Relaxed point defects in ScC (Pnma)

Each is one defect in a periodic cell, named by the atoms that it adds and removes. Nearby atoms may have rearranged, and its site needn't be the most stable one. Unless it was free, the lattice is the bulk crystal's, which may come from another functional.

O in place of one C atom (C31OSc32), relaxed in r2SCAN:
64
Lattice="0 9.4299 0 -6.0024 -4.715 -7.0264 -6.0024 4.715 7.0264" pbc="T T T"
Sc -5.59 -3.525 -5.988
Sc -5.646 1.183 -6.036
C -4.493 -1.978 -4.369
C -4.506 -0.406 -4.363
C -4.5 2.745 -4.361
C -4.478 4.323 -4.339
Sc -6.648 -1.19 -4.21
Sc -6.631 3.548 -4.208
Sc -5.353 1.17 -2.843
C -7.516 0.413 -2.682
C -7.511 1.971 -2.661
C -7.486 6.675 -2.672
C -7.454 5.107 -2.635
Sc -5.299 5.898 -2.645
Sc -9.392 -1.177 -2.509
Sc -3.414 -1.134 -2.48
Sc -9.404 3.528 -2.49
Sc -3.391 3.464 -2.499
Sc -6.382 3.465 -1.036
O -4.467 4.555 -0.968
Sc -6.378 8.306 -1.013
C -4.508 0.439 -0.857
C -4.502 1.946 -0.864
C -4.549 7.089 -0.874
C -10.509 0.4 -0.845
C -10.508 1.964 -0.85
C -10.503 5.116 -0.847
C -10.502 6.682 -0.849
Sc -8.359 1.17 -0.687
Sc -2.34 1.177 -0.685
Sc -8.336 5.903 -0.698
Sc -2.55 5.906 -0.725
Sc -9.639 3.541 0.694
Sc -3.642 3.488 0.701
Sc -9.655 8.253 0.704
Sc -3.64 8.307 0.721
C -7.486 2.753 0.841
C -1.5 2.753 0.847
C -7.466 4.325 0.816
C -1.527 4.333 0.845
C -1.482 9.037 0.848
Sc -5.533 5.952 0.872
C -7.503 7.471 0.858
C -1.495 7.46 0.857
C -7.496 9.037 0.864
Sc -5.602 1.18 1.019
Sc -8.583 5.894 2.478
Sc -2.614 5.901 2.471
Sc -8.634 10.614 2.537
Sc -2.603 10.6 2.526
C -4.497 4.319 2.644
C -4.505 2.745 2.665
C -4.51 7.479 2.674
C -4.507 9.049 2.693
Sc -6.646 3.547 2.806
Sc -6.653 8.251 2.827
Sc -5.352 5.894 4.192
Sc -5.382 10.615 4.224
C -7.495 5.116 4.36
C -7.504 6.671 4.355
C -7.551 9.822 4.404
C -7.532 11.395 4.4
Sc -6.411 8.272 6.025
Sc -6.407 12.953 6.018

S in place of one C atom (C31SSc32), relaxed in r2SCAN:
64
Lattice="0 9.4299 0 -6.0024 -4.715 -7.0264 -6.0024 4.715 7.0264" pbc="T T T"
Sc -5.606 -3.532 -6.033
Sc -5.582 1.187 -6.013
C -4.498 -1.946 -4.368
C -4.486 -0.386 -4.376
C -4.489 2.743 -4.388
C -4.488 4.323 -4.372
Sc -6.648 -1.153 -4.214
Sc -6.629 3.53 -4.209
Sc -5.398 5.952 -2.937
Sc -5.362 1.181 -2.808
C -7.52 0.4 -2.663
C -7.499 5.109 -2.657
C -7.513 6.691 -2.665
C -7.521 1.962 -2.645
Sc -3.331 3.459 -2.587
Sc -9.394 -1.182 -2.502
Sc -3.385 -1.157 -2.517
Sc -9.415 3.528 -2.504
Sc -6.53 3.44 -1.029
Sc -6.42 8.278 -1.013
C -10.516 0.389 -0.851
C -4.509 0.405 -0.851
C -10.513 1.965 -0.854
S -4.525 4.993 -0.88
C -4.515 6.827 -0.886
C -4.499 2.001 -0.846
C -10.498 5.11 -0.847
C -10.497 6.678 -0.847
Sc -8.386 1.159 -0.683
Sc -2.356 1.18 -0.703
Sc -8.344 5.891 -0.697
Sc -2.263 5.946 -0.677
Sc -9.649 3.537 0.685
Sc -9.636 8.249 0.693
Sc -3.622 8.283 0.727
Sc -3.573 3.447 0.811
C -1.476 4.333 0.847
C -1.477 7.481 0.845
C -7.515 2.741 0.868
C -1.451 2.746 0.859
C -7.502 4.321 0.855
C -7.48 7.462 0.862
C -7.497 9.036 0.857
C -1.475 9.047 0.863
Sc -5.604 1.179 1.013
Sc -5.644 5.965 1.102
Sc -8.603 5.874 2.492
Sc -2.611 5.891 2.503
Sc -8.609 10.615 2.522
Sc -2.583 10.585 2.523
C -4.498 2.741 2.7
C -4.496 4.331 2.678
C -4.506 7.46 2.659
C -4.489 9.04 2.677
Sc -6.634 3.531 2.814
Sc -6.637 8.268 2.823
Sc -5.364 5.892 4.219
Sc -5.355 10.613 4.221
C -7.511 6.675 4.35
C -7.499 5.103 4.363
C -7.507 9.829 4.374
C -7.496 11.408 4.37
Sc -6.392 8.255 6.023
Sc -6.379 12.989 6.013

B in place of one C atom (BC31Sc32), relaxed in r2SCAN:
64
Lattice="0 9.4299 0 -6.0024 -4.715 -7.0264 -6.0024 4.715 7.0264" pbc="T T T"
Sc -5.606 -3.534 -6.023
Sc -5.587 1.179 -6.013
C -4.492 -1.963 -4.37
C -4.494 -0.401 -4.366
C -4.498 2.74 -4.371
C -4.497 4.308 -4.369
Sc -6.647 -1.171 -4.204
Sc -6.646 3.532 -4.205
Sc -5.37 5.91 -2.88
Sc -5.36 1.174 -2.82
C -7.508 0.393 -2.667
C -7.511 1.961 -2.661
C -7.504 5.11 -2.671
C -7.511 6.674 -2.668
Sc -9.389 -1.19 -2.496
Sc -3.406 -1.186 -2.492
Sc -9.394 3.526 -2.504
Sc -3.384 3.503 -2.517
Sc -6.417 3.497 -1.009
Sc -6.384 8.248 -1.006
C -10.508 1.968 -0.854
C -4.513 1.976 -0.857
C -10.496 6.682 -0.852
C -4.515 6.766 -0.898
C -10.506 0.393 -0.842
C -4.499 0.421 -0.838
C -10.494 5.109 -0.844
B -4.502 5.21 -0.818
Sc -8.365 1.17 -0.692
Sc -2.352 1.179 -0.697
Sc -8.342 5.886 -0.694
Sc -2.279 5.917 -0.681
Sc -9.646 3.537 0.69
Sc -3.642 3.52 0.709
Sc -9.641 8.25 0.695
Sc -3.646 8.256 0.689
C -1.491 7.485 0.841
C -7.501 2.748 0.858
C -1.487 2.758 0.85
C -7.498 4.315 0.862
C -1.477 4.322 0.852
C -7.489 7.471 0.856
C -7.497 9.04 0.852
C -1.492 9.045 0.859
Sc -5.609 1.182 1.02
Sc -5.637 5.931 1.086
Sc -8.606 5.886 2.504
Sc -2.616 5.878 2.494
Sc -8.608 10.608 2.506
Sc -2.598 10.604 2.497
C -4.495 2.744 2.665
C -4.501 4.308 2.697
C -4.497 7.464 2.655
C -4.487 9.031 2.672
Sc -6.647 3.529 2.825
Sc -6.647 8.263 2.825
Sc -5.356 5.887 4.215
Sc -5.339 10.607 4.215
C -7.504 5.109 4.367
C -7.507 6.683 4.361
C -7.494 9.832 4.361
C -7.495 11.394 4.361
Sc -6.391 8.245 6.015
Sc -6.387 12.979 6.011

N in place of one C atom (C31NSc32), relaxed in r2SCAN:
64
Lattice="0 9.4299 0 -6.0024 -4.715 -7.0264 -6.0024 4.715 7.0264" pbc="T T T"
Sc -5.603 -3.53 -6.011
Sc -5.607 1.183 -6.02
C -4.495 -1.971 -4.361
C -4.49 -0.394 -4.363
C -4.484 2.748 -4.362
C -4.489 4.326 -4.345
Sc -6.641 -1.177 -4.211
Sc -6.635 3.538 -4.21
Sc -5.356 1.178 -2.815
Sc -5.341 5.892 -2.791
C -7.507 0.397 -2.662
C -7.504 1.971 -2.654
C -7.494 6.684 -2.662
C -7.483 5.108 -2.65
Sc -9.397 -1.174 -2.509
Sc -3.382 -1.165 -2.518
Sc -9.401 3.537 -2.499
Sc -3.375 3.515 -2.519
Sc -6.411 3.526 -1.018
Sc -6.408 8.261 -1.011
C -4.504 0.398 -0.85
C -4.5 1.986 -0.852
N -4.501 5.09 -0.851
C -10.506 6.683 -0.85
C -10.509 0.397 -0.846
C -10.51 1.967 -0.848
C -10.505 5.112 -0.85
C -4.51 6.676 -0.833
Sc -8.359 1.178 -0.693
Sc -2.355 1.18 -0.693
Sc -8.355 5.9 -0.698
Sc -2.381 5.895 -0.695
Sc -9.639 3.539 0.697
Sc -3.636 3.539 0.703
Sc -9.644 8.254 0.7
Sc -3.634 8.258 0.714
C -7.491 2.753 0.842
C -7.476 4.329 0.839
C -1.505 4.33 0.843
C -7.493 9.036 0.849
C -1.498 2.752 0.854
C -7.49 7.462 0.853
C -1.489 7.46 0.852
C -1.491 9.037 0.852
Sc -5.597 1.182 1.008
Sc -5.595 5.897 0.995
Sc -8.6 5.896 2.499
Sc -2.6 5.903 2.509
Sc -8.606 10.612 2.512
Sc -2.597 10.609 2.513
C -4.496 4.332 2.649
C -4.489 2.754 2.657
C -4.496 7.466 2.669
C -4.492 9.043 2.668
Sc -6.639 3.539 2.81
Sc -6.639 8.254 2.814
Sc -5.36 5.897 4.21
Sc -5.365 10.612 4.214
C -7.506 5.11 4.362
C -7.51 6.683 4.361
C -7.523 9.822 4.376
C -7.511 11.4 4.372
Sc -6.398 8.256 6.023
Sc -6.396 12.967 6.021

Se in place of one C atom (C31Sc32Se), relaxed in r2SCAN:
64
Lattice="0 9.4299 0 -6.0024 -4.715 -7.0264 -6.0024 4.715 7.0264" pbc="T T T"
Sc -5.611 -3.535 -6.039
Sc -5.58 1.186 -6.011
C -4.503 -1.939 -4.371
C -4.493 -0.382 -4.382
C -4.496 2.739 -4.398
C -4.491 4.32 -4.382
Sc -6.653 -1.148 -4.217
Sc -6.631 3.526 -4.21
Sc -5.415 5.968 -2.971
Sc -5.366 1.181 -2.807
C -7.53 0.397 -2.667
C -7.509 5.105 -2.66
C -7.522 6.689 -2.665
C -7.532 1.954 -2.646
Sc -3.309 3.432 -2.622
Sc -9.396 -1.187 -2.501
Sc -3.388 -1.156 -2.519
Sc -9.426 3.525 -2.507
Sc -6.59 3.407 -1.035
Sc -6.422 8.282 -1.013
C -10.523 0.382 -0.853
C -4.515 0.411 -0.852
C -10.52 1.961 -0.858
Se -4.54 4.934 -0.887
C -4.51 6.908 -0.901
C -4.498 2.005 -0.846
C -10.501 5.106 -0.848
C -10.5 6.674 -0.848
Sc -8.401 1.148 -0.682
Sc -2.358 1.178 -0.708
Sc -8.347 5.888 -0.697
Sc -2.239 5.96 -0.676
Sc -9.659 3.533 0.681
Sc -9.639 8.246 0.69
Sc -3.623 8.29 0.728
C -1.474 4.333 0.847
C -1.476 7.487 0.844
C -7.53 2.731 0.877
C -1.436 2.742 0.859
Sc -3.551 3.414 0.852
C -7.522 4.314 0.862
C -7.484 7.462 0.863
C -7.502 9.035 0.86
C -1.474 9.051 0.863
Sc -5.61 1.177 1.012
Sc -5.66 5.988 1.129
Sc -8.606 5.861 2.484
Sc -2.618 5.887 2.497
Sc -8.614 10.614 2.522
Sc -2.582 10.571 2.527
C -4.506 2.735 2.715
C -4.499 4.328 2.686
C -4.511 7.458 2.656
C -4.493 9.04 2.679
Sc -6.637 3.527 2.813
Sc -6.638 8.271 2.823
Sc -5.365 5.888 4.22
Sc -5.356 10.611 4.222
C -7.51 6.667 4.341
C -7.497 5.096 4.362
C -7.503 9.827 4.371
C -7.497 11.406 4.365
Sc -6.393 8.255 6.021
Sc -6.376 12.993 6.01

P in place of one C atom (C31PSc32), relaxed in r2SCAN:
64
Lattice="0 9.4299 0 -6.0024 -4.715 -7.0264 -6.0024 4.715 7.0264" pbc="T T T"
Sc -5.611 -3.54 -6.035
Sc -5.585 1.183 -6.009
C -4.501 -1.944 -4.367
C -4.495 -0.385 -4.372
C -4.5 2.743 -4.391
C -4.496 4.319 -4.392
Sc -6.653 -1.157 -4.211
Sc -6.64 3.529 -4.211
Sc -5.41 5.944 -2.944
Sc -5.361 1.183 -2.808
C -7.521 0.398 -2.667
C -7.523 1.958 -2.652
C -7.524 5.109 -2.671
C -7.526 6.687 -2.669
Sc -3.342 3.471 -2.585
Sc -9.395 -1.188 -2.499
Sc -3.398 -1.171 -2.504
Sc -9.414 3.529 -2.509
Sc -6.528 3.444 -1.021
Sc -6.403 8.267 -1.01
C -10.515 0.385 -0.852
C -10.514 1.961 -0.854
P -4.529 5.014 -0.875
C -4.51 6.842 -0.896
C -4.513 0.415 -0.847
C -4.504 1.999 -0.844
C -10.501 5.105 -0.846
C -10.499 6.673 -0.847
Sc -8.384 1.157 -0.685
Sc -2.359 1.18 -0.707
Sc -8.346 5.886 -0.696
Sc -2.251 5.936 -0.686
Sc -9.661 3.533 0.686
Sc -9.641 8.244 0.687
Sc -3.635 8.272 0.71
Sc -3.578 3.45 0.81
C -1.484 7.483 0.842
C -7.526 2.737 0.873
C -1.451 2.744 0.856
C -7.527 4.313 0.868
C -1.466 4.327 0.852
C -7.488 7.464 0.857
C -7.502 9.035 0.855
C -1.483 9.048 0.857
Sc -5.611 1.18 1.013
Sc -5.657 5.956 1.109
Sc -8.612 5.868 2.496
Sc -2.617 5.886 2.498
Sc -8.614 10.611 2.515
Sc -2.593 10.582 2.512
C -4.505 2.738 2.704
C -4.498 4.323 2.694
C -4.507 7.459 2.656
C -4.494 9.036 2.672
Sc -6.643 3.529 2.82
Sc -6.643 8.265 2.823
Sc -5.36 5.889 4.219
Sc -5.348 10.609 4.217
C -7.509 6.672 4.349
C -7.5 5.101 4.364
C -7.491 9.83 4.356
C -7.49 11.404 4.359
Sc -6.39 8.251 6.019
Sc -6.381 12.986 6.01
